Relaxed structures: R-3m RbSmO2(0001) on F-43m InP(100)

10 cells of RbSmO2(0001) on 6 of InP(100), with [1-100] along [001]; the film is strained by −1.1% and −4.9% in the plane and +1.3% along its normal. The learned potential PET-MAD placed the film on the substrate, for up to three pairs of terminations. DFT then relaxed up to 6 Å on each side of the interface, with the rest of the substrate held and the rest of the film rigid, and the same atoms of each slab alone.

The interface (48 In, 60 O, 48 P, 30 Rb and 30 Sm atoms), relaxed in r2SCAN+rVV10:
216
Lattice="4.162 4.162 0 -12.4861 12.4861 0 0 0 57.6" pbc="T T F"
In -0.001 0.005 7.07
In -4.163 4.167 7.07
In -8.325 8.329 7.07
P 0.001 2.387 7.278
P 0.001 5.946 7.276
P -4.161 6.549 7.278
P -4.161 10.108 7.276
P -8.323 10.711 7.278
P -8.323 14.27 7.276
In 2.082 2.08 8.831
In -2.08 6.242 8.831
In 2.078 6.243 8.832
In -6.242 10.404 8.831
In -2.084 10.405 8.832
In -6.246 14.567 8.832
P -2.088 4.161 10.319
P 2.088 4.16 10.319
P -6.25 8.323 10.319
P -2.074 8.322 10.319
P -10.412 12.485 10.319
P -6.236 12.485 10.319
In 0 0 11.782
In -4.162 4.162 11.782
In 0 4.162 11.782
In -8.324 8.324 11.782
In -4.162 8.324 11.782
In -8.324 12.486 11.782
P 0 2.081 13.254
P -4.162 6.243 13.254
P 0 6.243 13.254
P -8.324 10.405 13.254
P -4.162 10.405 13.254
P -8.324 14.567 13.254
In -2.081 2.081 14.725
In 2.081 2.081 14.725
In -6.243 6.243 14.725
In -2.081 6.243 14.725
In -10.405 10.405 14.725
In -6.243 10.405 14.725
P -2.081 4.162 16.197
P 2.081 4.162 16.197
P -6.243 8.324 16.197
P -2.081 8.324 16.197
P -10.405 12.486 16.197
P -6.243 12.486 16.197
In 0 0 17.668
In -4.162 4.162 17.668
In 0 4.162 17.668
In -8.324 8.324 17.668
In -4.162 8.324 17.668
In -8.324 12.486 17.668
P 0 2.081 19.14
P -4.162 6.243 19.14
P 0 6.243 19.14
P -8.324 10.405 19.14
P -4.162 10.405 19.14
P -8.324 14.567 19.14
In -2.081 2.081 20.611
In 2.081 2.081 20.611
In -6.243 6.243 20.611
In -2.081 6.243 20.611
In -10.405 10.405 20.611
In -6.243 10.405 20.611
P -2.081 4.162 22.083
P 2.081 4.162 22.083
P -6.243 8.324 22.083
P -2.081 8.324 22.083
P -10.405 12.486 22.083
P -6.243 12.486 22.083
In 0 0 23.554
In -4.162 4.162 23.554
In 0 4.162 23.554
In -8.324 8.324 23.554
In -4.162 8.324 23.554
In -8.324 12.486 23.554
P 0.008 2.088 25.043
P -4.156 6.249 25.034
P 0.003 6.237 25.041
P -8.324 10.411 25.025
P -4.163 10.401 25.025
P -8.32 14.563 25.034
In -2.074 2.081 26.539
In -2.08 6.242 26.539
In -6.246 6.251 26.517
In -10.397 10.401 26.523
In -6.246 10.412 26.515
In -10.392 14.575 26.543
P -2.378 4.16 28.103
P 2.391 4.168 28.112
P -6.551 8.338 28.063
P -1.793 8.341 28.08
P -10.678 12.476 28.078
P -5.928 12.478 28.075
In 0.007 4.182 28.383
In -4.172 8.324 28.361
In -8.304 12.491 28.406
Rb -2.043 2.168 31.33
Rb -4.509 4.678 31.311
Rb -7.089 7.129 31.334
Rb -9.499 9.683 31.331
Rb -12.078 12.146 31.316
O -0.067 1.66 33.16
O -2.553 4.154 33.164
O -5.058 6.659 33.151
O -7.555 9.147 33.167
O -10.049 11.651 33.153
O 0.875 5.093 33.28
O -1.619 7.597 33.294
O -4.124 10.086 33.311
O -6.614 12.589 33.28
O -9.117 15.081 33.308
Sm -0.571 3.649 34.311
Sm -3.066 6.147 34.306
Sm -5.567 8.64 34.31
Sm -8.061 11.142 34.311
Sm -10.562 13.636 34.305
Sm 2.75 4.473 34.501
Sm 0.254 6.973 34.494
Sm -2.241 9.466 34.499
Sm -4.741 11.965 34.505
Sm -7.239 14.464 34.494
O 1.318 3.044 35.605
O -1.176 5.54 35.601
O -3.671 8.034 35.603
O -6.176 10.536 35.606
O -8.666 13.029 35.601
O -1.946 2.274 35.679
O -4.437 4.774 35.678
O -6.939 7.27 35.685
O -9.438 9.769 35.678
O -11.932 12.264 35.679
Rb -0.045 1.676 37.717
Rb -2.543 4.173 37.717
Rb 0.787 5.006 37.717
Rb -5.04 6.67 37.717
Rb -1.71 7.503 37.717
Rb -7.537 9.168 37.717
Rb -4.208 10 37.717
Rb -10.034 11.665 37.717
Rb -6.705 12.497 37.717
Rb -9.202 14.995 37.717
O -0.599 3.621 39.804
O 2.731 4.453 39.804
O -3.096 6.118 39.804
O 0.233 6.95 39.804
O -5.593 8.615 39.804
O -2.264 9.447 39.804
O -8.091 11.112 39.804
O -4.761 11.945 39.804
O -10.588 13.61 39.804
O -7.258 14.442 39.804
Sm -1.988 2.231 41.013
Sm 1.341 3.064 41.013
Sm -4.486 4.728 41.013
Sm -1.156 5.561 41.013
Sm -6.983 7.226 41.013
Sm -3.653 8.058 41.013
Sm -9.48 9.723 41.013
Sm -6.15 10.555 41.013
Sm -11.977 12.22 41.013
Sm -8.648 13.052 41.013
O -0.048 1.674 42.221
O -2.545 4.172 42.221
O 0.785 5.004 42.221
O -5.042 6.669 42.221
O -1.713 7.501 42.221
O -7.54 9.166 42.221
O -4.21 9.998 42.221
O -10.037 11.663 42.221
O -6.707 12.496 42.221
O -9.204 14.993 42.221
Rb -0.6 3.618 44.307
Rb 2.729 4.451 44.307
Rb -3.098 6.116 44.307
Rb 0.232 6.948 44.307
Rb -5.595 8.613 44.307
Rb -2.265 9.445 44.307
Rb -8.092 11.11 44.307
Rb -4.762 11.943 44.307
Rb -10.589 13.607 44.307
Rb -7.26 14.44 44.307
O -2.033 2.186 46.359
O 1.346 3.069 46.408
O -4.531 4.684 46.359
O -1.151 5.566 46.408
O -7.028 7.181 46.359
O -3.648 8.063 46.408
O -9.525 9.678 46.359
O -6.146 10.56 46.408
O -12.022 12.175 46.359
O -8.643 13.057 46.408
Sm -0.065 1.658 47.488
Sm -2.562 4.155 47.488
Sm -5.059 6.652 47.488
Sm -7.556 9.149 47.488
Sm -10.054 11.646 47.488
Sm 0.752 4.971 47.615
Sm -1.746 7.468 47.615
Sm -4.243 9.965 47.615
Sm -6.74 12.463 47.615
Sm -9.237 14.96 47.615
O -0.672 3.547 48.615
O -3.17 6.045 48.615
O -5.667 8.542 48.615
O -8.164 11.039 48.615
O -10.661 13.536 48.615
O 2.742 4.463 48.722
O 0.245 6.96 48.722
O -2.253 9.457 48.722
O -4.75 11.955 48.722
O -7.247 14.452 48.722
Rb -1.944 2.269 50.56
Rb -4.441 4.766 50.56
Rb -6.938 7.263 50.56
Rb -9.435 9.761 50.56
Rb -11.933 12.258 50.56

The strained slab of R-3m RbSmO2(0001) alone (60 O, 30 Rb and 30 Sm atoms), relaxed in r2SCAN+rVV10:
120
Lattice="4.162 4.162 0 -12.4861 12.4861 0 0 0 33.6" pbc="T T F"
Rb -2.043 2.179 7.181
Rb -4.54 4.675 7.18
Rb -7.037 7.172 7.18
Rb -9.534 9.67 7.18
Rb -12.032 12.167 7.18
O -0.059 1.665 8.924
O -2.556 4.162 8.924
O -5.054 6.659 8.924
O -7.551 9.156 8.924
O -10.048 11.654 8.924
O 0.888 5.11 9.077
O -1.609 7.607 9.076
O -4.106 10.104 9.076
O -6.603 12.602 9.076
O -9.101 15.098 9.076
Sm -0.555 3.667 10.105
Sm -3.052 6.164 10.105
Sm -5.549 8.661 10.105
Sm -8.046 11.159 10.105
Sm -10.543 13.655 10.105
Sm 2.766 4.49 10.3
Sm 0.269 6.987 10.3
Sm -2.228 9.484 10.299
Sm -4.725 11.982 10.3
Sm -7.223 14.479 10.3
O 1.33 3.054 11.379
O -1.168 5.551 11.379
O -3.665 8.048 11.379
O -6.162 10.545 11.379
O -8.659 13.042 11.379
O -1.926 2.295 11.463
O -4.424 4.792 11.463
O -6.921 7.289 11.463
O -9.418 9.786 11.463
O -11.915 12.283 11.463
Rb -0.033 1.69 13.505
Rb -2.531 4.187 13.505
Rb 0.799 5.019 13.505
Rb -5.028 6.684 13.505
Rb -1.698 7.517 13.505
Rb -7.525 9.181 13.505
Rb -4.196 10.014 13.505
Rb -10.022 11.678 13.505
Rb -6.693 12.511 13.505
Rb -9.19 15.008 13.505
O -0.587 3.634 15.592
O 2.743 4.467 15.592
O -3.084 6.131 15.592
O 0.245 6.964 15.592
O -5.581 8.629 15.592
O -2.252 9.461 15.592
O -8.079 11.126 15.592
O -4.749 11.958 15.592
O -10.576 13.623 15.592
O -7.246 14.455 15.592
Sm -1.976 2.245 16.801
Sm 1.353 3.077 16.801
Sm -4.473 4.742 16.801
Sm -1.144 5.574 16.801
Sm -6.971 7.239 16.801
Sm -3.641 8.071 16.801
Sm -9.468 9.736 16.801
Sm -6.138 10.569 16.801
Sm -11.965 12.233 16.801
Sm -8.636 13.066 16.801
O -0.036 1.688 18.01
O -2.533 4.185 18.01
O 0.797 5.017 18.01
O -5.03 6.682 18.01
O -1.701 7.515 18.01
O -7.527 9.179 18.01
O -4.198 10.012 18.01
O -10.025 11.677 18.01
O -6.695 12.509 18.01
O -9.192 15.006 18.01
Rb -0.588 3.632 20.096
Rb 2.741 4.464 20.096
Rb -3.086 6.129 20.096
Rb 0.244 6.962 20.096
Rb -5.583 8.626 20.096
Rb -2.253 9.459 20.096
Rb -8.08 11.124 20.096
Rb -4.75 11.956 20.096
Rb -10.577 13.621 20.096
Rb -7.248 14.453 20.096
O -2.021 2.2 22.147
O -4.519 4.697 22.147
O -7.016 7.194 22.147
O -9.513 9.692 22.147
O -12.01 12.189 22.147
O 1.358 3.082 22.197
O -1.139 5.579 22.197
O -3.636 8.076 22.197
O -6.133 10.574 22.197
O -8.631 13.071 22.197
Sm -0.053 1.671 23.276
Sm -2.55 4.168 23.276
Sm -5.047 6.665 23.276
Sm -7.544 9.163 23.276
Sm -10.042 11.66 23.276
Sm 0.764 4.984 23.403
Sm -1.734 7.482 23.403
Sm -4.231 9.979 23.403
Sm -6.728 12.476 23.403
Sm -9.225 14.973 23.403
O -0.66 3.561 24.403
O -3.158 6.058 24.403
O -5.655 8.555 24.403
O -8.152 11.053 24.403
O -10.649 13.55 24.403
O 2.754 4.477 24.51
O 0.257 6.974 24.51
O -2.241 9.471 24.51
O -4.738 11.968 24.51
O -7.235 14.465 24.51
Rb -1.932 2.282 26.348
Rb -4.429 4.78 26.348
Rb -6.926 7.277 26.348
Rb -9.424 9.774 26.348
Rb -11.921 12.271 26.348

The interface (48 In, 60 O, 48 P, 30 Rb and 30 Sm atoms), relaxed in r2SCAN+rVV10:
216
Lattice="4.162 4.162 0 -12.4861 12.4861 0 0 0 60.48" pbc="T T F"
P 0.004 6.188 7.607
P -4.158 10.35 7.607
P -8.32 14.512 7.607
In -1.606 6.25 9.43
In 1.602 6.253 9.44
In -5.768 10.412 9.43
In -2.56 10.415 9.44
In -9.93 14.574 9.43
In -6.722 14.577 9.44
P -2.086 4.17 10.841
P 2.081 4.167 10.838
P -6.248 8.332 10.841
P -2.081 8.329 10.838
P -10.41 12.494 10.841
P -6.243 12.491 10.838
In -0.003 0.025 12.337
In -0.002 4.137 12.332
In -4.165 4.187 12.337
In -8.328 8.349 12.337
In -4.164 8.3 12.332
In -8.326 12.461 12.332
P 0 2.081 13.801
P -4.162 6.243 13.801
P 0 6.243 13.801
P -8.324 10.405 13.801
P -4.162 10.405 13.801
P -8.324 14.567 13.801
In -2.081 2.081 15.273
In 2.081 2.081 15.273
In -6.243 6.243 15.273
In -2.081 6.243 15.273
In -10.405 10.405 15.273
In -6.243 10.405 15.273
P -2.081 4.162 16.744
P 2.081 4.162 16.744
P -6.243 8.324 16.744
P -2.081 8.324 16.744
P -10.405 12.486 16.744
P -6.243 12.486 16.744
In 0 0 18.216
In -4.162 4.162 18.216
In 0 4.162 18.216
In -8.324 8.324 18.216
In -4.162 8.324 18.216
In -8.324 12.486 18.216
P 0 2.081 19.687
P -4.162 6.243 19.687
P 0 6.243 19.687
P -8.324 10.405 19.687
P -4.162 10.405 19.687
P -8.324 14.567 19.687
In -2.081 2.081 21.159
In 2.081 2.081 21.159
In -6.243 6.243 21.159
In -2.081 6.243 21.159
In -10.405 10.405 21.159
In -6.243 10.405 21.159
P -2.081 4.162 22.63
P 2.081 4.162 22.63
P -6.243 8.324 22.63
P -2.081 8.324 22.63
P -10.405 12.486 22.63
P -6.243 12.486 22.63
In 0 0 24.102
In -4.162 4.162 24.102
In 0 4.162 24.102
In -8.324 8.324 24.102
In -4.162 8.324 24.102
In -8.324 12.486 24.102
P 0 2.081 25.573
P -4.162 6.243 25.573
P 0 6.243 25.573
P -8.324 10.405 25.573
P -4.162 10.405 25.573
P -8.324 14.567 25.573
In 2.097 2.1 27.043
In 2.064 6.24 27.044
In -6.228 10.415 27.04
In -6.258 14.552 27.042
In -2.061 6.252 27.051
In -2.1 10.4 27.051
P -2.078 4.159 28.54
P -6.246 8.335 28.53
P -10.405 12.488 28.495
P -6.237 12.478 28.549
P 2.081 4.175 28.553
P -2.077 8.326 28.559
In -8.348 12.075 29.942
In 0.031 0.413 29.951
In -0.009 3.662 29.955
In -4.143 4.639 29.969
In -4.18 7.875 29.961
In -8.308 8.816 29.957
P 0.187 2.039 31.787
P -4.204 6.262 31.815
P -8.505 10.451 31.775
Rb 1.583 4.739 33.709
Rb -0.999 7.172 33.703
Rb -3.392 9.726 33.701
Rb -5.975 12.146 33.715
Rb -8.435 14.694 33.69
O 3.549 4.197 35.595
O 1.041 6.697 35.603
O -1.452 9.188 35.6
O -3.946 11.683 35.6
O -6.452 14.183 35.602
O 0.329 3.486 35.745
O -4.661 8.476 35.738
O -9.655 13.466 35.737
O -2.168 5.975 35.751
O -7.165 10.968 35.762
Sm -1.118 2.031 36.72
Sm -3.619 4.525 36.719
Sm -6.112 7.026 36.723
Sm -8.616 9.517 36.715
Sm -11.108 12.018 36.72
Sm 2.207 2.858 36.916
Sm -0.289 5.357 36.929
Sm -2.79 7.854 36.928
Sm -5.283 10.348 36.929
Sm -7.786 12.848 36.928
O 0.773 1.427 38.025
O -1.726 3.919 38.029
O -4.224 6.42 38.03
O -6.72 8.913 38.028
O -9.22 11.412 38.03
O 1.68 4.825 38.111
O -0.822 7.325 38.116
O -3.316 9.82 38.115
O -5.814 12.317 38.115
O -8.315 14.817 38.112
Rb 0.241 3.39 40.139
Rb 3.57 4.222 40.139
Rb -2.257 5.887 40.139
Rb 1.073 6.72 40.139
Rb -4.754 8.384 40.139
Rb -1.424 9.217 40.139
Rb -7.251 10.882 40.139
Rb -3.921 11.714 40.139
Rb -9.748 13.379 40.139
Rb -6.419 14.211 40.139
O -1.145 2.005 42.226
O 2.184 2.837 42.226
O -3.643 4.502 42.226
O -0.313 5.334 42.226
O -6.14 6.999 42.226
O -2.81 7.832 42.226
O -8.637 9.496 42.226
O -5.307 10.329 42.226
O -11.134 11.994 42.226
O -7.804 12.826 42.226
Sm 0.795 1.448 43.435
Sm -1.702 3.945 43.435
Sm 1.627 4.777 43.435
Sm -4.199 6.442 43.435
Sm -0.87 7.274 43.435
Sm -6.697 8.939 43.435
Sm -3.367 9.772 43.435
Sm -9.194 11.437 43.435
Sm -5.864 12.269 43.435
Sm -8.361 14.766 43.435
O 0.238 3.388 44.643
O 3.568 4.22 44.643
O -2.259 5.885 44.643
O 1.071 6.718 44.643
O -4.756 8.383 44.643
O -1.427 9.215 44.643
O -7.253 10.88 44.643
O -3.924 11.712 44.643
O -9.751 13.377 44.643
O -6.421 14.209 44.643
Rb -1.147 2.002 46.73
Rb 2.183 2.835 46.73
Rb -3.644 4.5 46.73
Rb -0.314 5.332 46.73
Rb -6.141 6.997 46.73
Rb -2.812 7.829 46.73
Rb -8.638 9.494 46.73
Rb -5.309 10.327 46.73
Rb -11.136 11.991 46.73
Rb -7.806 12.824 46.73
O 0.8 1.453 48.831
O -1.698 3.95 48.831
O 1.582 4.733 48.781
O -4.195 6.447 48.831
O -0.915 7.23 48.781
O -6.692 8.944 48.831
O -3.412 9.727 48.781
O -9.189 11.442 48.831
O -5.909 12.224 48.781
O -8.407 14.722 48.781
Sm 3.551 4.204 49.91
Sm 1.054 6.701 49.91
Sm -1.444 9.198 49.91
Sm -3.941 11.695 49.91
Sm -6.438 14.193 49.91
Sm 0.205 3.355 50.037
Sm -2.292 5.852 50.037
Sm -4.789 8.349 50.037
Sm -7.286 10.847 50.037
Sm -9.784 13.344 50.037
O -1.219 1.931 51.037
O -3.716 4.429 51.037
O -6.213 6.926 51.037
O -8.71 9.423 51.037
O -11.208 11.92 51.037
O 2.195 2.847 51.144
O -0.302 5.344 51.144
O -2.799 7.842 51.144
O -5.296 10.339 51.144
O -7.793 12.836 51.144
Rb 1.672 4.815 52.982
Rb -0.825 7.312 52.982
Rb -3.323 9.809 52.982
Rb -5.82 12.307 52.982
Rb -8.317 14.804 52.982
